Relaxed crystal structures

Rb2AuBi (Cmcm), relaxed in r2SCAN:
{"group": "Cmcm", "cell": {"a": 11.245, "b": 7.949, "c": 7.122}, "sites": [["Rb", "8g", 0.1663, 0.3129, 0.25], ["Au", "4a", 0, 0, 0], ["Bi", "4c", 0, 0.7369, 0.25]]}

Ca2AuIn (Cmcm), relaxed in r2SCAN:
{"group": "Cmcm", "cell": {"a": 9.247, "b": 7.879, "c": 5.884}, "sites": [["Ca", "8g", 0.186, 0.3509, 0.25], ["Au", "4a", 0, 0, 0], ["In", "4c", 0, 0.6952, 0.25]]}

Ca2AuBi (P4/mmm), relaxed in PBE:
{"group": "P4/mmm", "cell": {"a": 3.733, "c": 7.893}, "sites": [["Ca", "2g", 0, 0, 0.2228], ["Au", "1c", 0.5, 0.5, 0], ["Bi", "1d", 0.5, 0.5, 0.5]]}

Ca2AuBi (Cmcm), relaxed in PBE:
{"group": "Cmcm", "cell": {"a": 3.843, "b": 22.431, "c": 5.238}, "sites": [["Ca", "4c", 0, 0.0522, 0.25], ["Ca", "4c", 0, 0.8199, 0.25], ["Au", "4c", 0, 0.44, 0.25], ["Bi", "4c", 0, 0.6726, 0.25]]}

Ca2AuBi (P21/m), relaxed in PBE:
{"group": "P2_1/m", "cell": {"a": 8.27, "b": 4.746, "c": 6.286, "beta": 109.61}, "sites": [["Ca", "2e", 0.9415, 0.25, 0.7138], ["Ca", "2e", 0.4167, 0.25, 0.7272], ["Au", "2e", 0.8008, 0.25, 0.192], ["Bi", "2e", 0.2931, 0.25, 0.1758]]}
